Relaxed point defects in SrTiO3 (Pm-3m)

Each is one defect in a periodic cell, named by the atoms that it adds and removes. Nearby atoms may have rearranged, and its site needn't be the most stable one. Unless it was free, the lattice is the bulk crystal's, which may come from another functional.

F in place of one O atom (FO77Sr26Ti26, charge +1), loosely relaxed in r2SCAN:
130
Lattice="11.7209 3.907 0 0 11.7209 -3.907 3.907 0 11.7209" pbc="T T T"
O 0.001 5.865 -1.953
O 1.965 7.819 -1.951
O 5.854 7.817 -1.952
Ti 1.958 9.769 -1.952
O 3.907 9.8 -1.952
Ti 5.866 9.77 -1.957
O 7.815 9.766 -1.951
Ti 9.768 9.768 -1.955
O 1.912 11.742 -1.951
O 5.876 11.729 -1.953
O 9.761 11.726 -1.951
O 7.828 13.703 -1.955
Ti 9.798 13.677 -1.953
O 11.727 13.664 -1.951
O 1.921 1.953 0.021
O 5.861 1.954 0.006
Sr 3.916 3.922 -0.032
Sr 7.801 3.895 -0.032
O 1.948 5.858 0.004
O 5.858 5.859 0.007
O 9.801 5.86 0.021
Sr 3.898 7.823 -0.007
Sr 7.793 7.835 -0.023
Sr 11.718 7.832 -0.022
O 1.955 9.77 0.001
O 5.86 9.767 0.002
O 9.766 9.76 0.003
Sr 3.928 11.694 0.026
Sr 7.825 11.712 0.011
Sr 11.718 11.721 0.002
O 9.767 13.679 0
Ti 2.104 1.954 1.957
O 3.922 1.954 1.96
Ti 5.933 1.952 1.955
O 1.91 3.888 1.955
O 5.858 3.905 1.956
O 9.814 3.926 1.954
O 3.89 5.833 1.953
Ti 1.92 5.86 1.956
Ti 5.785 5.858 1.954
O 7.798 5.856 1.959
Ti 9.618 5.861 1.955
F 11.722 5.861 1.95
O 1.956 7.809 1.957
O 5.846 7.803 1.955
O 9.807 7.792 1.957
O 7.813 9.733 1.955
Ti 1.951 9.765 1.959
O 3.906 9.765 1.957
Ti 5.857 9.762 1.959
Ti 9.761 9.764 1.958
O 11.713 9.774 1.957
O 5.867 11.715 1.956
O 9.757 11.715 1.956
Ti 9.766 13.673 1.958
O 11.719 13.671 1.954
O 1.912 1.954 3.889
O 5.869 1.951 3.904
Sr 3.919 3.919 3.942
Sr 7.803 3.891 3.942
Sr 11.724 3.888 3.933
O 1.956 5.855 3.906
O 5.851 5.858 3.904
O 9.809 5.858 3.89
Sr 3.897 7.823 3.919
Sr 7.791 7.834 3.932
Sr 11.719 7.828 3.933
O 5.864 9.764 3.909
O 9.763 9.759 3.908
Sr 3.906 11.719 3.91
Sr 7.812 11.72 3.909
Sr 11.717 11.722 3.913
O 9.762 13.674 3.911
O 13.672 13.676 3.91
O 3.905 1.946 5.835
O 7.818 5.858 5.834
O 1.954 -0.001 5.859
Ti 5.862 1.948 5.865
O 7.813 1.954 5.861
O 5.859 3.905 5.86
O 9.766 3.907 5.861
O 3.908 5.859 5.863
Ti 5.86 5.862 5.863
Ti 9.771 5.859 5.862
O 11.721 5.859 5.874
Ti 13.671 5.858 5.862
O 5.861 7.813 5.863
O 9.764 7.81 5.858
O 13.681 7.81 5.859
O 3.906 9.771 5.865
Ti 5.858 9.769 5.864
O 7.814 9.765 5.864
Ti 9.769 9.763 5.861
O 11.722 9.761 5.857
Ti 13.677 9.766 5.864
O 5.864 11.722 5.866
O 9.765 11.719 5.86
O 13.675 11.72 5.863
Ti 9.765 13.672 5.859
O 11.719 13.675 5.866
Ti 13.673 13.675 5.861
O 5.856 1.95 7.816
Sr 3.91 3.907 7.817
Sr 7.812 3.906 7.816
Sr 11.72 3.907 7.816
O 5.87 5.861 7.814
O 9.762 5.861 7.815
O 13.681 5.859 7.816
Sr 3.91 7.812 7.814
Sr 7.816 7.813 7.816
Sr 11.722 7.813 7.814
O 5.863 9.773 7.818
O 9.767 9.768 7.815
O 13.674 9.766 7.815
Sr 3.909 11.705 7.794
Sr 7.835 11.698 7.792
Sr 11.731 11.711 7.804
O 13.674 13.68 7.818
O 3.907 1.954 9.767
Ti 5.856 1.953 9.772
O 7.809 1.954 9.789
O 5.861 3.906 9.773
O 9.768 3.907 9.77
O 13.67 3.909 9.774
Ti 5.862 5.864 9.769
O 7.814 5.858 9.777
Ti 9.764 5.862 9.767
O 11.723 5.864 9.787
Ti 13.68 5.861 9.769
O 13.675 7.813 9.772
